Relaxed structures from a DFT study of interstitial H near the interface of amorphous ZrO2 on amorphous Al2O3

They can include metastable forms and reference structures, such as a clean host or a free molecule. Learned potentials proposed many of the starting structures, and made any amorphous part.

A periodic cell (Al104HO316Zr80, charge -1), relaxed in HSE06:
501
Lattice="11 11 0 -11 11 0 0 0 23.5601" pbc="T T T"
Al 3.276 7.126 0.074
Al 3.265 18.14 0.094
O 0.698 4.511 0.16
Zr 0.01 6.553 0.18
O 0.695 15.504 0.151
Zr 0.012 17.549 0.173
Zr 1.088 9.462 0.395
Zr -6.383 13.241 0.428
Zr 4.612 13.24 0.44
Zr 1.091 20.463 0.393
O -1.402 3.088 0.527
O 3.726 5.402 0.543
O 7.128 7.247 0.493
O -3.907 7.26 0.51
O -1.407 14.076 0.526
O -8.725 11.149 0.586
O 2.279 11.149 0.577
O 3.719 16.416 0.558
Zr -2.893 12.774 0.811
Zr 8.11 12.805 0.816
Zr 4.461 9.972 1.034
O -0.927 8.271 1.064
Zr -2.98 8.921 1.069
Zr 8.043 8.892 1.05
Zr -6.539 9.989 1.054
O -0.914 19.274 1.062
O 1.656 7.55 1.249
O 1.649 18.557 1.259
O 4.363 7.745 1.42
O -6.641 7.765 1.435
O -2.428 10.93 1.395
O 8.552 10.948 1.414
O -3.599 4.989 1.611
O -3.601 15.98 1.613
O 0.846 1.956 1.684
O 6.296 9.785 1.718
O 0.844 12.947 1.677
O -4.711 9.817 1.756
Zr -5.682 5.776 1.904
Zr 5.313 5.759 1.912
O -6.68 12.061 1.986
O 4.344 12.053 1.997
O -6.029 14.648 2.01
O 4.975 14.66 2.012
O -0.788 5.848 2.116
O -0.779 16.853 2.104
Zr -0.013 3.823 2.189
Zr -0.023 14.812 2.169
O 0.731 9.8 2.382
O 0.737 20.804 2.382
O -4.077 12.6 2.543
O 6.951 12.636 2.592
O 3.29 9.845 2.662
O -7.704 9.86 2.694
Zr -8.955 11.579 2.772
Zr 2.061 11.583 2.76
O 1.57 4.326 3.135
Zr -0.403 8.058 3.076
O -2.541 8.938 3.117
O 8.484 8.946 3.109
O 1.574 15.32 3.098
Zr -0.355 19.034 3.071
Zr 2.937 7.899 3.209
Zr 2.977 18.925 3.258
Zr -2.755 5.325 3.422
O 3.893 6.103 3.368
O -4.375 6.692 3.385
O 6.625 6.693 3.376
Zr 7.394 10.78 3.363
Zr -2.753 16.338 3.427
O 3.917 17.129 3.382
Zr -3.615 10.788 3.461
O -1.547 3.58 3.572
Zr -5.832 13.358 3.591
Zr 5.153 13.39 3.612
O -1.539 14.604 3.569
O 1.208 7.099 3.898
O 1.267 18.056 3.888
O -7.717 12.548 4.12
O 3.262 12.601 4.097
O -1.943 11.727 4.152
O -4.08 14.91 4.216
O 6.924 14.928 4.239
O 8.982 11.661 4.279
O -1.652 6.939 4.389
O -1.607 17.947 4.38
O -4.972 9.562 4.46
O 6.112 9.615 4.466
O -10.054 11.71 4.466
O 0.962 11.721 4.451
Zr 2.635 15.994 4.614
Zr 2.678 4.96 4.651
O -6.591 14.877 4.719
O 4.381 14.915 4.71
Zr -3.572 7.953 4.872
Zr 7.472 7.958 4.88
O -0.162 8.948 4.974
Zr -2.668 13.482 5
Zr 8.32 13.48 5.036
O -0.072 19.944 4.954
O -7.552 8.417 5.142
O 3.469 8.401 5.054
O -4.498 12.391 5.056
O 6.415 12.505 5.171
Zr -0.634 10.832 5.507
O -2.577 9.696 5.628
Zr 10.378 10.793 5.563
O 1.816 3.364 5.66
O -3.519 5.985 5.723
O 1.8 14.402 5.652
O -3.461 16.963 5.671
O 8.553 9.515 5.752
Zr -8.694 12.377 5.965
Zr 2.305 12.395 5.956
Zr -5.169 15.76 5.995
Zr 5.793 15.751 6.019
O 1.585 5.911 6.148
Zr -0.117 7.122 6.059
Zr 4.761 9.431 6.116
Zr -0.107 18.161 6.099
Zr -6.237 9.471 6.163
O 1.604 16.945 6.172
O -0.985 1.924 6.29
O -0.804 5.154 6.297
O -6.876 11.441 6.348
O 4.107 11.396 6.253
O -1.023 12.901 6.258
O -0.771 16.172 6.3
O 4.141 5.89 6.458
O 4.152 16.922 6.467
O 6.472 8.298 6.627
O -3.245 3.458 6.71
O -4.514 8.341 6.654
O -3.266 14.471 6.678
O -9.743 10.842 6.77
O 1.233 10.872 6.752
Zr 0.737 4.087 7.217
O -6.077 14.297 7.225
O 4.868 14.251 7.209
Zr 0.767 15.133 7.234
O 1.08 8.068 7.424
Zr 5.71 12.388 7.418
Zr -2.509 5.244 7.519
Zr -5.286 12.44 7.547
Zr -2.472 16.22 7.523
O 1.096 19.105 7.471
O -1.615 7.281 7.634
Zr -3.216 9.737 7.566
Zr 7.775 9.671 7.622
O -1.121 10.458 7.568
O 9.905 10.471 7.623
O 7.75 11.786 7.627
Zr 2.839 6.874 7.705
O -3.257 11.833 7.687
Zr 2.876 17.916 7.695
O -1.592 18.271 7.66
O 1.616 2.287 7.925
O 3.731 8.72 7.884
O 5.794 10.34 7.869
O -5.198 10.363 7.943
O 1.598 13.315 7.894
O -4.583 5.254 7.985
O -7.236 8.747 7.977
O -4.53 16.333 7.95
Zr -1.495 1.613 8.261
Zr -1.446 12.601 8.252
O -0.967 3.723 8.441
Zr 0.718 9.858 8.419
O -0.957 14.699 8.396
O 1.656 5.309 8.496
O 1.565 16.461 8.549
Zr 0.731 20.907 8.479
O 3.98 11.943 8.835
O -6.925 12.044 8.981
Zr 5.112 15.18 9.07
Zr -5.853 15.314 9.056
O 6.153 13.359 9.218
O -4.794 13.486 9.252
O -0.035 0.753 9.538
O -2.422 5.57 9.541
O 4.11 6.1 9.495
O -2.693 9.234 9.457
O 8.344 9.225 9.507
Zr 4.316 9.955 9.482
O 0.007 11.721 9.491
O 4.109 17.041 9.456
Zr -6.68 10.055 9.567
O -2.34 16.538 9.554
O 2.179 10.38 9.74
Zr 2.326 12.742 9.74
O 3.326 3.611 9.79
O -8.795 10.476 9.794
Zr -8.735 12.828 9.817
O 3.218 14.635 9.764
Zr -1.585 7.438 9.903
Zr -1.505 18.427 9.891
O 5.784 8.42 9.952
O -0.062 8.783 10.014
O 0.076 19.722 10.05
O -2.088 2.206 10.12
O 1.986 7.326 10.085
O -2.015 13.169 10.124
O -5.249 8.531 10.192
O 2.312 18.407 10.296
Zr 2.258 5.381 10.473
Zr 2.142 16.335 10.49
Zr -1.384 4.086 10.617
O 0.84 14.727 10.636
Zr -1.336 15.026 10.617
O 0.908 3.775 10.655
O 5.828 10.861 10.662
O -5.157 10.99 10.723
O -0.471 6.084 11.125
Zr -6.535 7.282 11.086
Zr 5.744 12.799 11.122
Zr -5.448 12.934 11.083
O 5.635 14.979 11.075
O -5.346 15.104 11.094
O -0.285 17.061 11.075
Zr -3.716 9.634 11.192
Zr 4.784 7.358 11.269
O 3.582 9.01 11.284
Zr 7.256 9.531 11.295
Zr 1.527 8.834 11.443
Zr -0.739 11.813 11.449
O 3.806 12.588 11.417
Zr -0.839 0.875 11.467
O -7.353 9.135 11.453
O -7.333 12.607 11.496
O -2.517 18.76 11.541
O -2.585 7.862 11.588
Zr 1.555 19.955 11.575
O 1.38 12.428 11.687
O 1.269 1.459 11.765
O -2.703 11.296 11.919
O 8.169 11.392 11.907
O -2.753 4.479 12.15
O -0.814 2.771 12.223
O 3.287 6.059 12.162
O -4.845 6.542 12.199
O -2.643 15.419 12.169
O 3.269 16.914 12.205
Al -4.48 4.808 12.288
O 6.376 6.525 12.29
H 5.68 8.803 12.263
O 0.039 10.101 12.285
O -0.747 13.674 12.259
Al 0.949 14.138 12.343
Al -4.35 15.786 12.309
O -0.049 21.127 12.289
Al 0.892 3.211 12.361
Al -0.15 17.247 12.846
Al -0.242 6.285 12.876
Al -8.294 12.228 12.947
Al 2.816 12.198 12.871
O -4.516 13.084 12.884
O 1.13 7.45 12.996
O 6.5 13.137 12.976
O 1.169 18.46 13.013
Al -3.468 7.346 13.107
O 0.678 4.804 13.235
O -4.059 9.097 13.155
O 0.763 15.757 13.189
Al -3.237 18.342 13.183
O 7.615 9.143 13.33
O -8.894 10.469 13.414
O 2.173 10.521 13.45
Al -2.85 12.31 13.484
Al 8.122 12.351 13.524
O 2.211 2.919 13.553
O 2.248 13.843 13.55
O -1.906 6.339 13.705
O -1.772 17.271 13.706
Al 2.763 6.632 13.793
O 4.326 11.639 13.792
O 9.838 11.783 13.828
Al 2.776 17.584 13.811
O -6.77 11.662 13.852
O -1.138 11.711 13.855
O -4.379 4.63 14.059
Al -2.592 4.572 14.128
O -7.43 8.188 14.144
O 3.572 8.208 14.14
Al 0.384 10.66 14.062
O -4.296 15.593 14.068
Al 0.308 21.681 14.054
Al -2.508 15.525 14.17
Al -7.418 10.02 14.438
Al 3.653 10.034 14.427
Al -5.358 12.537 14.374
Al 5.663 12.535 14.428
O -2.321 13.783 14.438
O -2.327 2.846 14.451
O 4.45 5.89 14.618
O -3.961 11.457 14.68
O 4.393 16.865 14.683
Al 1.532 4.09 14.848
Al -4.143 9.687 14.827
O 7.072 11.481 14.754
Al 1.538 15.062 14.829
O -4.224 7.334 14.906
O 6.856 7.33 14.925
Al 6.984 9.692 14.871
O 0.858 1.197 15.079
Al -0.766 2.137 15.09
O 0.861 12.176 15.136
Al -0.758 13.086 15.087
O 1.999 5.829 15.243
Al -6.082 7.541 15.193
Al 4.965 7.561 15.158
O 1.957 16.816 15.246
O 5.275 9.478 15.341
Al -5.55 15.635 15.286
Al 5.412 15.614 15.325
O -5.813 9.504 15.438
O -0.157 9.626 15.398
O -0.207 20.658 15.406
O -0.158 3.838 15.507
O -5.756 13.835 15.528
O -0.169 14.828 15.467
O 5.239 13.806 15.6
O -2.763 9.177 15.813
O -2.57 5.217 15.976
O 8.227 9.191 16.016
O -7.956 10.773 15.964
O 3.167 10.833 15.962
O -2.54 16.183 15.989
Al -2.791 7.306 16.073
O 2.389 3.178 16.175
Al -8.815 12.324 16.23
Al 2.218 12.338 16.226
O 2.397 14.188 16.173
Al -2.785 18.342 16.154
O -1.017 7.081 16.391
O -1.018 18.087 16.416
Al -1.669 10.413 16.529
O -1.382 12.21 16.499
O 9.643 12.246 16.508
Al -0.762 5.189 16.616
Al 9.342 10.45 16.606
Al -0.754 16.176 16.616
Al 0.061 8.453 16.691
Al 0.054 19.471 16.691
O 4.353 7.369 16.819
O -6.668 7.371 16.857
Al 2.26 6.244 16.986
Al 2.249 17.241 16.986
O -5.149 15.875 17.058
O 5.851 15.89 17.075
Al -6.655 10.312 17.172
Al 4.35 10.343 17.24
O 1.631 7.914 17.347
Al -5.506 13.433 17.302
O 1.621 18.912 17.343
O -5.733 11.763 17.41
Al 5.52 13.418 17.37
Al -3.361 4.682 17.518
O 0.714 5.501 17.538
O -3.758 13.849 17.53
Al -3.362 15.659 17.515
O 0.716 16.488 17.541
O 5.34 11.74 17.556
O 7.259 13.871 17.561
O -3.639 7.156 17.67
Al -2.512 12.643 17.744
O -3.653 18.119 17.704
O -0.648 9.7 17.814
O -2.985 10.962 17.808
Al 8.54 12.7 17.775
O -0.602 20.724 17.837
O 8.064 11.026 17.875
O -8.554 12.533 17.941
O 2.492 12.541 17.939
Al 2.517 3.375 17.967
Al -5.379 7.635 18
Al 5.611 7.619 17.995
Al 2.53 14.384 17.966
O -1.427 4.384 18.122
O 3.18 5.172 18.064
O -1.409 15.37 18.131
O 3.184 16.176 18.067
O 5.547 9.345 18.182
O -5.454 9.362 18.191
O -8.024 10.064 18.402
O 2.957 10.073 18.403
Al 4.885 4.975 18.625
O -6.613 14.163 18.576
O 4.395 14.173 18.6
Al 4.888 15.991 18.64
Al 2.118 8.653 18.888
Al -4.102 10.223 18.906
Al 6.88 10.266 18.89
Al 2.125 19.652 18.882
O 1.145 3.543 19.146
O 1.159 14.537 19.14
Al 0.135 5.049 19.221
Al 0.136 16.032 19.22
O -3.4 5.123 19.261
O -1.901 13.045 19.318
O -3.396 16.099 19.259
O -1.861 2.083 19.355
O -5.695 6.594 19.36
O 5.281 6.578 19.352
Al -0.327 10.379 19.424
Al -3.003 6.954 19.463
Al -8.338 11.499 19.451
Al 2.655 11.51 19.458
Al -3.006 17.947 19.469
Al -0.311 21.375 19.457
O -1.273 6.848 19.674
O -3.349 8.83 19.706
O 7.643 8.855 19.687
O 0.831 11.641 19.742
O -1.28 17.847 19.682
Al -2.205 3.854 19.797
O 0.662 8.985 19.846
O -10.155 11.629 19.773
Al -2.201 14.823 19.778
O 0.674 19.974 19.86
O 1.119 6.242 20.162
O 3.03 7.924 20.177
O 1.11 17.225 20.174
O 3.029 18.912 20.175
O -4.328 11.411 20.274
O 6.677 11.423 20.297
Al 0.978 2.308 20.404
Al 0.967 13.314 20.403
O -5.684 15.431 20.447
O -8.269 13 20.466
O 2.72 13 20.482
O 5.309 15.446 20.46
Al -0.002 7.545 20.613
O -1.572 10.782 20.577
O 9.433 10.795 20.588
Al -7.046 14.214 20.58
Al 3.945 14.219 20.59
Al -0.002 18.537 20.615
Al -2.769 12.27 20.713
Al 8.238 12.286 20.721
O -0.755 15.204 20.747
O -0.763 4.248 20.76
O -7.281 10.628 20.765
O 3.723 10.634 20.758
Al 2.679 6.307 21.012
Al 2.674 17.307 21.021
O -3.193 14.03 21.05
O 7.794 14.047 21.053
Al -5.306 6.085 21.186
Al 5.695 6.077 21.173
O -3.756 6.953 21.181
O -3.771 17.971 21.161
O 2.958 4.522 21.347
Al -3.779 8.686 21.413
Al 7.22 8.708 21.391
Al -7.064 8.875 21.395
Al 3.938 8.881 21.392
Al -5.757 11.277 21.446
O 2.953 15.524 21.36
Al 5.243 11.287 21.451
O -5.961 13.221 21.595
O 5.032 13.231 21.606
O -5.364 9.361 21.694
O 5.633 9.368 21.701
Al -4.646 14.456 21.843
O 4.299 6.947 21.937
O -6.704 6.952 21.945
Al 6.344 14.466 21.856
O 0.425 2.412 22.112
O 0.423 13.399 22.114
O 0.04 8.048 22.318
Al -1.514 10.624 22.331
Al 9.486 10.64 22.337
O 0.034 19.044 22.317
O -2.576 12.008 22.485
O 8.434 12.03 22.496
Al -0.681 3.855 22.571
O -4.644 5.073 22.603
O -2.633 9.29 22.602
O 8.363 9.305 22.596
Al -0.685 14.84 22.567
O -4.628 16.068 22.582
O 1.925 6.34 22.66
O 1.924 17.345 22.67
O -1.617 5.496 22.969
O -1.612 16.481 22.956
Al 2.463 4.543 23.117
O -7.908 8.93 23.056
O 3.096 8.926 23.051
O 0.022 10.936 23.082
Al 2.463 15.547 23.129
O 0.018 21.946 23.095
O -5.946 11.347 23.224
O 5.049 11.352 23.225
O 2.742 2.773 23.444
Al 1.24 1.543 23.514
Al -3.286 5.708 23.541
Al 1.241 12.538 23.509
O -4.449 13.696 23.502
O 6.547 13.697 23.514
O 2.743 13.778 23.456
Al -3.278 16.68 23.543
